Relaxed structures: P-62m Pd2Ge(10-10) on P-3m1 Ag2F(01-11)

4 cells of Pd2Ge(10-10) on 5 of Ag2F(01-11), with [1-213] along [10-1-1]; the film is strained by +2.3% and −2.1% in the plane and +0.1% along its normal. The learned potential PET-MAD placed the film on the substrate, for up to three pairs of terminations. DFT then relaxed up to 6 Å on each side of the interface, with the rest of the substrate held and the rest of the film rigid, and the same atoms of each slab alone.

The interface (50 Ag, 25 F, 24 Ge and 48 Pd atoms), relaxed in r2SCAN+rVV10:
147
Lattice="4.4547 6.2661 0 -10.3943 6.2661 0 0 0 35.84" pbc="T T F"
F -5.935 4.149 7.11
F -2.966 4.149 7.11
F 0.004 4.149 7.11
F -7.42 10.415 7.11
F -4.45 10.415 7.11
Ag -1.491 2.232 7.335
Ag 1.479 2.232 7.335
Ag -7.424 6.084 7.258
Ag -4.454 6.084 7.258
Ag -1.485 6.084 7.258
Ag 1.485 6.084 7.258
Ag -5.946 8.498 7.335
Ag -2.976 8.498 7.335
Ag -0.006 8.498 7.335
Ag -5.939 12.35 7.258
Ag -5.939 5.103 9.571
Ag -2.969 5.103 9.571
Ag 0 5.103 9.571
Ag 2.97 5.103 9.571
Ag -4.454 11.369 9.571
Ag -0.006 1.238 9.693
F -4.45 3.204 9.659
F -1.48 3.204 9.659
F 1.49 3.204 9.659
Ag -7.43 7.504 9.693
Ag -4.461 7.504 9.693
Ag -1.491 7.504 9.693
Ag 1.479 7.504 9.693
F -5.935 9.47 9.659
F -2.965 9.47 9.659
Ag -4.455 4.062 11.92
Ag -1.485 4.062 11.92
Ag 1.485 4.062 11.92
Ag -5.94 10.328 11.92
Ag -2.97 10.328 11.92
F -2.97 2.111 11.982
F 0 2.111 11.982
Ag -8.909 6.427 12.045
Ag -5.94 6.427 12.045
Ag -2.97 6.427 12.045
Ag 0 6.427 12.045
Ag 2.97 6.427 12.045
F -7.424 8.377 11.982
F -4.455 8.377 11.982
F -1.485 8.377 11.982
Ag -3.011 3.015 14.246
Ag -0.012 2.997 14.224
Ag -4.445 9.252 14.225
F -1.515 1.024 14.269
F -2.959 7.338 14.326
F -8.911 7.361 14.298
F -5.921 7.362 14.327
Ag -7.402 9.264 14.267
Ag -5.919 11.633 14.334
Ag 1.468 5.346 14.405
Ag -7.402 5.373 14.374
Ag -4.471 5.387 14.421
Ag -1.493 5.364 14.384
F 0.021 7.324 14.392
Ag -1.46 9.28 14.371
F 0.02 0.084 16.5
Ag -1.541 1.852 16.466
F -7.413 6.295 16.54
F -4.499 6.218 16.639
F -1.533 6.256 16.572
Ag -3.032 8.135 16.61
Ag -8.84 8.222 16.595
Ag -4.458 10.582 16.628
Ag -0.032 4.233 16.72
Ag 3.02 4.321 16.733
F 1.49 6.182 16.742
Ag -3.024 4.186 16.794
Ag -0.03 8.103 16.815
Ag -5.972 8.162 16.838
Ag -5.962 4.266 17.056
Pd -5.91 12.156 18.797
Pd -1.382 2.984 18.882
Pd -2.856 6.052 18.883
Pd -4.366 9.127 18.912
Ge 0.884 2.033 19.082
Ge -7.998 5.239 19.134
Ge -1.998 8.422 19.068
Pd -4.293 3.322 19.223
Ge -0.535 5.31 19.186
Pd 1.598 6.601 19.198
Pd -7.304 9.388 19.192
Pd -5.845 6.454 19.266
Ge 3.018 5.174 20.706
Pd 0.801 3.945 20.848
Ge -4.338 5.248 20.816
Ge -2.828 2.136 20.887
Pd -6.622 4.003 20.875
Pd -8.112 7.147 20.923
Pd -0.665 7.199 20.904
Ge -5.815 8.372 20.903
Pd -0.524 1.278 21.021
Pd -1.991 4.528 21.096
Pd -3.466 7.629 21.073
Pd -4.997 10.783 21.071
Pd 1.58 6.352 22.423
Pd -7.372 9.559 22.437
Pd -4.377 3.293 22.45
Pd -5.857 6.369 22.452
Ge 0.876 2.106 22.872
Ge -8.028 5.276 22.886
Ge -0.582 5.291 22.898
Ge -2.075 8.411 22.896
Pd -1.717 2.666 23.245
Pd -3.211 5.833 23.277
Pd -4.712 8.953 23.263
Pd -6.189 12.089 23.276
Pd -6.168 4.262 24.388
Pd 1.257 4.262 24.388
Pd -7.652 7.395 24.388
Pd -0.228 7.395 24.388
Ge -3.566 3.699 24.764
Ge -5.051 6.832 24.764
Ge 2.373 6.832 24.764
Ge -6.536 9.965 24.764
Pd 0.079 1.692 25.174
Pd -1.406 4.825 25.174
Pd -2.891 7.958 25.174
Pd -4.376 11.091 25.174
Pd -6.47 6.047 26.589
Pd 0.954 6.047 26.589
Pd -7.955 9.18 26.589
Pd -0.531 9.18 26.589
Pd -2.181 2.451 26.734
Pd -3.666 5.584 26.734
Pd 3.759 5.584 26.734
Pd -5.151 8.717 26.734
Ge 0.103 3.661 26.773
Ge -8.807 6.794 26.773
Ge -1.382 6.794 26.773
Ge -2.867 9.927 26.773
Pd 0.11 1.716 28.312
Pd -1.375 4.849 28.312
Pd -2.86 7.983 28.312
Pd -4.344 11.116 28.312
Ge -3.545 3.661 28.561
Ge -5.03 6.794 28.561
Ge 2.395 6.794 28.561
Ge -6.515 9.927 28.561
Pd -5.865 4.447 28.757
Pd 1.559 4.447 28.757
Pd -7.35 7.58 28.757
Pd 0.074 7.58 28.757

The strained slab of P-62m Pd2Ge(10-10) alone (24 Ge and 48 Pd atoms), relaxed in r2SCAN+rVV10:
72
Lattice="4.4547 6.2661 0 -10.3943 6.2661 0 0 0 23.04" pbc="T T F"
Pd -2.955 5.968 6.559
Pd -5.927 12.232 6.557
Pd -1.327 2.922 6.686
Pd -4.297 9.192 6.687
Ge 0.969 1.983 6.804
Ge -8.03 5.332 6.814
Ge -0.606 5.327 6.812
Ge -2.001 8.252 6.805
Pd -4.284 3.165 7.052
Pd -5.886 6.544 7.082
Pd 1.537 6.541 7.08
Pd -7.254 9.431 7.051
Pd 0.789 3.985 8.512
Ge -4.386 5.199 8.489
Ge 3.038 5.198 8.489
Pd -2.18 10.254 8.513
Ge -2.8 2.141 8.689
Ge -5.77 8.411 8.689
Pd -0.492 1.295 8.79
Pd -2.005 4.564 8.803
Pd -8.1 7.181 8.785
Pd -0.677 7.179 8.782
Pd -3.463 7.564 8.79
Pd -4.975 10.834 8.803
Pd -4.394 3.329 10.197
Pd -5.818 6.347 10.195
Pd 1.605 6.346 10.195
Pd -7.364 9.596 10.197
Ge 0.883 2.154 10.621
Ge -7.998 5.268 10.63
Ge -0.575 5.268 10.63
Ge -2.086 8.419 10.621
Pd -1.715 2.7 10.993
Pd -3.199 5.828 11.04
Pd -4.684 8.968 10.993
Pd -6.169 12.094 11.042
Pd -6.153 4.272 12.136
Pd 1.272 4.272 12.136
Pd -7.637 7.405 12.136
Pd -0.213 7.405 12.136
Ge -3.551 3.709 12.511
Ge -5.036 6.842 12.511
Ge 2.388 6.842 12.511
Ge -6.521 9.975 12.511
Pd 0.094 1.702 12.921
Pd -1.391 4.835 12.921
Pd -2.876 7.968 12.921
Pd -4.361 11.101 12.921
Pd -6.455 6.057 14.336
Pd 0.969 6.057 14.336
Pd -7.94 9.19 14.336
Pd -0.516 9.19 14.336
Pd -2.166 2.461 14.481
Ge 0.118 3.671 14.52
Pd -3.651 5.594 14.481
Pd 3.774 5.594 14.481
Ge -8.792 6.804 14.52
Ge -1.367 6.804 14.52
Pd -5.136 8.727 14.481
Ge -2.852 9.937 14.52
Pd 0.125 1.727 16.06
Pd -1.36 4.86 16.06
Pd -2.845 7.993 16.06
Pd -4.329 11.126 16.06
Ge -3.53 3.671 16.308
Ge -5.015 6.804 16.308
Ge 2.41 6.804 16.308
Ge -6.5 9.937 16.308
Pd -5.85 4.457 16.504
Pd 1.574 4.457 16.504
Pd -7.335 7.59 16.504
Pd 0.089 7.59 16.504

The interface (50 Ag, 25 F, 24 Ge and 48 Pd atoms), relaxed in r2SCAN+rVV10:
147
Lattice="4.4547 6.2661 0 -10.3943 6.2661 0 0 0 35.84" pbc="T T F"
F -5.935 4.149 7.109
F -2.966 4.149 7.109
F 0.004 4.149 7.109
F -7.42 10.415 7.109
F -4.45 10.415 7.109
Ag -1.491 2.232 7.334
Ag 1.479 2.232 7.334
Ag -7.424 6.084 7.257
Ag -4.454 6.084 7.257
Ag -1.485 6.084 7.257
Ag 1.485 6.084 7.257
Ag -5.946 8.498 7.334
Ag -2.976 8.498 7.334
Ag -0.006 8.498 7.334
Ag -5.939 12.35 7.257
Ag -5.939 5.103 9.57
Ag -2.969 5.103 9.57
Ag 0 5.103 9.57
Ag 2.97 5.103 9.57
Ag -4.454 11.369 9.57
Ag -0.006 1.238 9.691
F -4.45 3.204 9.657
F -1.48 3.204 9.657
F 1.49 3.204 9.657
Ag -7.43 7.504 9.691
Ag -4.461 7.504 9.691
Ag -1.491 7.504 9.691
Ag 1.479 7.504 9.691
F -5.935 9.47 9.657
F -2.965 9.47 9.657
Ag -4.455 4.062 11.919
Ag -1.485 4.062 11.919
Ag 1.485 4.062 11.919
Ag -5.94 10.328 11.919
Ag -2.97 10.328 11.919
F -2.97 2.111 11.981
F 0 2.111 11.981
Ag -8.909 6.427 12.043
Ag -5.94 6.427 12.043
Ag -2.97 6.427 12.043
Ag 0 6.427 12.043
Ag 2.97 6.427 12.043
F -7.424 8.377 11.981
F -4.455 8.377 11.981
F -1.485 8.377 11.981
F -2.978 7.298 14.243
F -1.491 1.075 14.299
Ag -2.995 3.008 14.309
Ag 0.02 2.993 14.25
Ag -1.484 5.342 14.322
F -8.891 7.322 14.314
F -0.004 7.344 14.345
Ag -7.423 9.261 14.281
Ag -4.472 9.283 14.253
Ag -1.484 9.288 14.276
Ag -7.426 5.367 14.428
Ag -4.463 5.359 14.398
Ag 1.497 5.372 14.359
F -5.95 7.34 14.358
Ag -5.946 11.627 14.37
Ag -3.016 8.133 16.436
F -1.569 6.222 16.482
Ag -1.432 1.85 16.554
F -10.328 6.229 16.555
F -4.446 6.198 16.576
F 1.479 6.28 16.587
Ag -8.907 8.242 16.649
Ag 0.003 4.389 16.665
F -7.442 6.232 16.68
Ag -5.974 8.108 16.695
Ag -0.046 8.12 16.689
Ag 2.943 4.292 16.802
Ag -4.459 10.491 16.811
Ag -5.924 4.263 16.874
Ag -2.912 4.146 16.979
Pd -1.658 6.555 18.74
Pd -0.123 2.846 18.804
Pd -9.167 6.375 18.756
Pd -3.014 9.278 18.838
Ge -2.373 1.883 19.055
Pd -4.591 3.033 19.191
Ge 3.594 5.127 19.218
Ge -3.857 5.432 19.198
Ge -5.224 8.263 19.151
Pd -7.661 8.967 19.216
Pd 1.032 5.645 19.361
Pd -6.38 5.719 19.42
Pd -2.006 4.099 20.562
Pd -0.541 0.941 20.745
Pd -4.914 10.409 20.656
Pd -3.388 7.333 20.812
Ge 0.573 3.519 20.978
Ge -0.884 6.504 20.976
Ge -8.338 6.674 20.966
Ge -2.335 9.833 21.046
Pd 1.174 7.791 21.336
Pd 2.717 4.624 21.449
Pd -6.195 7.828 21.394
Pd -4.667 4.718 21.456
Pd -0.806 2.814 22.922
Ge -3.156 3.486 22.917
Pd -9.704 5.908 22.937
Pd -2.271 5.859 22.941
Ge 2.786 6.667 22.944
Pd -1.029 8.528 22.94
Pd -6.956 5.449 22.963
Pd 0.48 5.435 22.993
Ge -4.609 6.689 22.974
Pd -8.461 8.537 22.964
Pd -3.767 9.097 22.962
Ge -6.107 9.786 22.955
Pd -4.678 4.682 24.498
Pd 2.746 4.682 24.498
Pd -6.163 7.815 24.498
Pd 1.261 7.815 24.498
Ge 0.564 3.531 24.867
Ge -8.345 6.664 24.867
Ge -0.921 6.664 24.867
Ge -2.406 9.797 24.867
Pd -0.477 1.031 25.199
Pd -1.962 4.164 25.199
Pd -3.446 7.297 25.199
Pd -4.931 10.431 25.199
Pd -6.501 5.663 26.405
Pd 0.923 5.663 26.405
Pd -7.986 8.796 26.405
Pd -0.562 8.796 26.405
Ge -2.459 1.968 26.805
Ge -3.944 5.101 26.805
Ge 3.48 5.101 26.805
Ge -5.429 8.234 26.805
Pd -0.237 3.109 27.183
Pd -9.146 6.242 27.183
Pd -1.721 6.242 27.183
Pd -3.206 9.375 27.183
Pd -1.113 0.697 28.425
Pd -2.598 3.83 28.425
Pd -4.083 6.963 28.425
Pd -5.568 10.096 28.425
Pd -5.395 4.256 28.658
Pd 2.03 4.256 28.658
Pd -6.88 7.389 28.658
Pd 0.545 7.39 28.658
Ge 1.195 1.903 28.756
Ge -7.714 5.036 28.756
Ge -0.289 5.036 28.756
Ge -1.774 8.169 28.756

The strained slab of P-62m Pd2Ge(10-10) alone (24 Ge and 48 Pd atoms), relaxed in r2SCAN+rVV10:
72
Lattice="4.4547 6.2661 0 -10.3943 6.2661 0 0 0 23.04" pbc="T T F"
Pd -0.344 3.274 6.534
Pd -9.082 5.952 6.542
Pd -1.656 5.95 6.543
Pd -3.316 9.539 6.534
Ge -2.474 2.034 6.88
Ge -3.896 4.948 6.871
Ge -5.44 8.291 6.88
Ge -6.867 11.212 6.869
Pd -6.276 5.827 7.174
Pd 1.154 5.838 7.172
Pd -7.98 8.792 7.198
Pd -0.56 8.792 7.202
Pd -0.612 0.907 8.306
Pd -3.576 7.176 8.309
Pd -2.055 4.08 8.533
Pd -5.028 10.345 8.531
Ge 0.527 3.472 8.729
Ge -8.402 6.676 8.703
Ge -0.975 6.673 8.703
Ge -2.445 9.748 8.729
Pd -4.75 4.604 9.197
Pd 2.671 4.602 9.195
Pd -6.242 7.802 9.207
Pd 1.181 7.805 9.209
Pd -0.802 2.711 10.682
Ge -3.141 3.516 10.732
Pd -7.014 5.381 10.688
Pd 0.411 5.381 10.687
Pd -9.74 5.948 10.676
Pd -2.315 5.949 10.677
Ge -4.671 6.615 10.662
Ge 2.752 6.613 10.66
Pd -3.772 8.98 10.682
Ge -6.112 9.782 10.73
Pd -8.468 8.531 10.774
Pd -1.045 8.532 10.774
Pd -4.698 4.659 12.247
Pd 2.727 4.659 12.247
Pd -6.183 7.792 12.247
Pd 1.242 7.792 12.247
Ge 0.544 3.508 12.616
Ge -8.365 6.641 12.616
Ge -0.94 6.641 12.616
Ge -2.425 9.774 12.616
Pd -0.496 1.008 12.947
Pd -1.981 4.141 12.947
Pd -3.466 7.274 12.947
Pd -4.951 10.407 12.947
Pd -6.521 5.639 14.153
Pd 0.904 5.64 14.153
Pd -8.006 8.773 14.153
Pd -0.581 8.773 14.153
Ge -2.479 1.944 14.553
Ge -3.964 5.078 14.553
Ge 3.461 5.078 14.553
Ge -5.449 8.211 14.553
Pd -0.256 3.086 14.932
Pd -9.166 6.219 14.932
Pd -1.741 6.219 14.932
Pd -3.226 9.352 14.932
Pd -2.617 3.807 16.174
Pd -4.102 6.94 16.174
Pd 3.322 6.94 16.174
Pd -5.587 10.073 16.174
Pd -5.414 4.233 16.407
Pd 2.01 4.233 16.407
Pd -6.899 7.366 16.407
Pd 0.525 7.366 16.407
Ge 1.176 1.88 16.505
Ge -7.733 5.013 16.505
Ge -0.309 5.013 16.505
Ge -1.794 8.146 16.505

The interface (50 Ag, 25 F, 24 Ge and 48 Pd atoms), relaxed in r2SCAN+rVV10:
147
Lattice="4.4547 6.2661 0 -10.3943 6.2661 0 0 0 35.84" pbc="T T F"
F -5.935 4.149 7.018
F -2.966 4.149 7.018
F 0.004 4.149 7.018
F -7.42 10.415 7.018
F -4.45 10.415 7.018
Ag -1.491 2.232 7.243
Ag 1.479 2.232 7.243
Ag -7.424 6.084 7.166
Ag -4.454 6.084 7.166
Ag -1.485 6.084 7.166
Ag 1.485 6.084 7.166
Ag -5.946 8.498 7.243
Ag -2.976 8.498 7.243
Ag -0.006 8.498 7.243
Ag -5.939 12.35 7.166
Ag -5.939 5.103 9.479
Ag -2.969 5.103 9.479
Ag 0 5.103 9.479
Ag 2.97 5.103 9.479
Ag -4.454 11.369 9.479
Ag -0.006 1.238 9.601
F -4.45 3.204 9.567
F -1.48 3.204 9.567
F 1.49 3.204 9.567
Ag -7.43 7.504 9.601
Ag -4.461 7.504 9.601
Ag -1.491 7.504 9.601
Ag 1.479 7.504 9.601
F -5.935 9.47 9.567
F -2.965 9.47 9.567
Ag -4.455 4.062 11.828
Ag -1.485 4.062 11.828
Ag 1.485 4.062 11.828
Ag -5.94 10.328 11.828
Ag -2.97 10.328 11.828
F -2.97 2.111 11.89
F 0 2.111 11.89
F -7.424 8.377 11.89
F -4.455 8.377 11.89
F -1.485 8.377 11.89
Ag -8.909 6.427 11.953
Ag -5.94 6.427 11.953
Ag -2.97 6.427 11.953
Ag 0 6.427 11.953
Ag 2.97 6.427 11.953
Ag -0.004 2.978 14.14
Ag -1.503 9.251 14.129
F -1.481 1.077 14.247
Ag -2.938 2.991 14.182
F -8.918 7.325 14.212
F -5.924 7.307 14.244
F -2.983 7.284 14.195
F -0.004 7.331 14.193
Ag -7.407 9.261 14.249
Ag -4.483 9.266 14.168
Ag -4.463 5.332 14.306
Ag 1.5 5.347 14.302
Ag -7.43 5.353 14.285
Ag -1.467 5.355 14.268
Ag -5.959 11.63 14.311
Ag -3.019 8.093 16.435
Ag 0.069 8.188 16.438
F -7.441 6.257 16.454
F -1.466 6.307 16.474
F 1.483 6.276 16.472
Ag -8.984 8.099 16.486
F -5.97 12.449 16.521
Ag -5.95 4.202 16.622
Ag -0.041 4.257 16.585
F -4.487 6.211 16.59
Ag -5.95 8.131 16.632
Ag -2.959 4.328 16.655
Ag -4.432 10.491 16.699
Ag -1.519 1.869 16.778
Ag 2.971 4.243 16.886
Pd -1.357 5.848 18.846
Ge -7.866 8.406 18.832
Pd 0.131 2.75 18.9
Pd -8.745 6.021 18.94
Ge -0.56 8.302 18.914
Pd -2.846 9.237 18.872
Ge 0.995 5.139 18.954
Ge -6.399 5.28 19.019
Pd -2.713 3.156 19.101
Pd 3.239 6.345 19.118
Pd -5.665 9.612 19.057
Pd -4.118 6.447 19.188
Pd -4.96 3.966 20.498
Pd 2.462 3.974 20.522
Pd 0.908 7.086 20.476
Pd -6.474 7.225 20.484
Ge -1.305 1.962 20.806
Ge -2.747 5.107 20.767
Ge -4.264 8.375 20.777
Ge -5.723 11.441 20.802
Pd -1.799 7.641 21.1
Pd -0.229 4.509 21.186
Pd -7.608 4.592 21.229
Pd -9.151 7.709 21.197
Pd -3.237 2.934 22.429
Pd -4.76 6.083 22.43
Pd 2.672 6.089 22.442
Pd -6.191 9.239 22.458
Ge -5.784 3.558 22.795
Ge 1.624 3.566 22.805
Ge -7.276 6.727 22.788
Ge 0.129 6.698 22.785
Pd -0.547 2.408 23.128
Pd -2.037 5.548 23.1
Pd -3.496 8.673 23.115
Pd -4.994 11.829 23.121
Ge -0.601 0.444 24.671
Ge -2.086 3.577 24.671
Pd -4.425 4.32 24.721
Pd 3 4.32 24.721
Pd -7.152 4.824 24.657
Pd 0.272 4.824 24.657
Ge -3.571 6.71 24.671
Pd -5.91 7.453 24.721
Pd 1.515 7.453 24.721
Pd -8.637 7.957 24.657
Pd -1.213 7.957 24.657
Ge -5.056 9.843 24.671
Pd -0.521 2.432 26.171
Pd -2.006 5.565 26.171
Pd -3.491 8.698 26.171
Pd -4.976 11.831 26.171
Ge -5.776 3.55 26.653
Ge 1.649 3.55 26.653
Ge -7.261 6.683 26.653
Ge 0.164 6.683 26.653
Pd -3.166 3.019 26.971
Pd -4.651 6.152 26.971
Pd 2.773 6.152 26.971
Pd -6.136 9.285 26.971
Pd -0.311 4.493 28.118
Pd -9.22 7.626 28.118
Pd -1.796 7.626 28.118
Pd -3.28 10.759 28.118
Ge -1.321 2.011 28.491
Ge -2.805 5.144 28.491
Ge -4.29 8.277 28.491
Ge -5.775 11.41 28.491
Pd -4.99 4.032 28.846
Pd 2.434 4.032 28.846
Pd -6.475 7.165 28.846
Pd 0.949 7.165 28.846

The strained slab of P-62m Pd2Ge(10-10) alone (24 Ge and 48 Pd atoms), relaxed in r2SCAN+rVV10:
72
Lattice="4.4547 6.2661 0 -10.3943 6.2661 0 0 0 23.04" pbc="T T F"
Ge -6.32 5.25 6.531
Ge 1.104 5.25 6.53
Ge -7.958 8.29 6.534
Ge -0.534 8.288 6.534
Pd 0.145 2.943 6.61
Pd -8.691 5.877 6.599
Pd -1.266 5.875 6.599
Pd -2.825 9.21 6.61
Pd -2.689 3.233 6.807
Pd -5.659 9.501 6.808
Pd -4.089 6.399 6.943
Pd 3.335 6.399 6.941
Pd -4.979 3.945 8.128
Pd 2.446 3.946 8.129
Pd -6.479 7.149 8.134
Pd 0.945 7.148 8.135
Ge -1.291 2.067 8.466
Ge -2.722 5.073 8.476
Ge -4.261 8.334 8.466
Ge -5.693 11.342 8.476
Pd -9.174 7.654 8.8
Pd -1.75 7.653 8.799
Pd -7.571 4.607 8.917
Pd -0.147 4.606 8.917
Pd -3.235 2.956 10.108
Pd -4.746 6.068 10.091
Pd 2.68 6.068 10.091
Pd -6.205 9.223 10.107
Ge -5.777 3.545 10.446
Ge 1.647 3.546 10.446
Ge -7.283 6.723 10.444
Ge 0.141 6.722 10.444
Pd -0.534 2.406 10.779
Pd -2.029 5.553 10.784
Pd -3.503 8.672 10.779
Pd -4.998 11.82 10.785
Ge -0.598 0.44 12.331
Ge -2.083 3.573 12.331
Pd -7.149 4.819 12.317
Pd 0.276 4.819 12.317
Ge -3.568 6.706 12.331
Pd -8.634 7.952 12.317
Pd -1.209 7.952 12.317
Ge -5.053 9.839 12.331
Pd -4.421 4.316 12.381
Pd 3.003 4.316 12.381
Pd -5.906 7.449 12.381
Pd 1.518 7.449 12.381
Pd -0.518 2.428 13.831
Pd -2.003 5.561 13.831
Pd -3.488 8.694 13.831
Pd -4.973 11.827 13.831
Ge -5.773 3.546 14.313
Ge 1.652 3.546 14.313
Ge -7.258 6.679 14.313
Ge 0.167 6.679 14.313
Pd -3.163 3.014 14.631
Pd -4.648 6.147 14.631
Pd 2.777 6.147 14.631
Pd -6.133 9.28 14.631
Pd -0.307 4.489 15.778
Pd -9.217 7.622 15.778
Pd -1.792 7.622 15.778
Pd -3.277 10.755 15.778
Ge -1.317 2.007 16.151
Ge -2.802 5.14 16.151
Ge -4.287 8.273 16.151
Ge -5.772 11.406 16.151
Pd -4.987 4.027 16.506
Pd 2.438 4.027 16.506
Pd -6.472 7.16 16.506
Pd 0.953 7.16 16.506
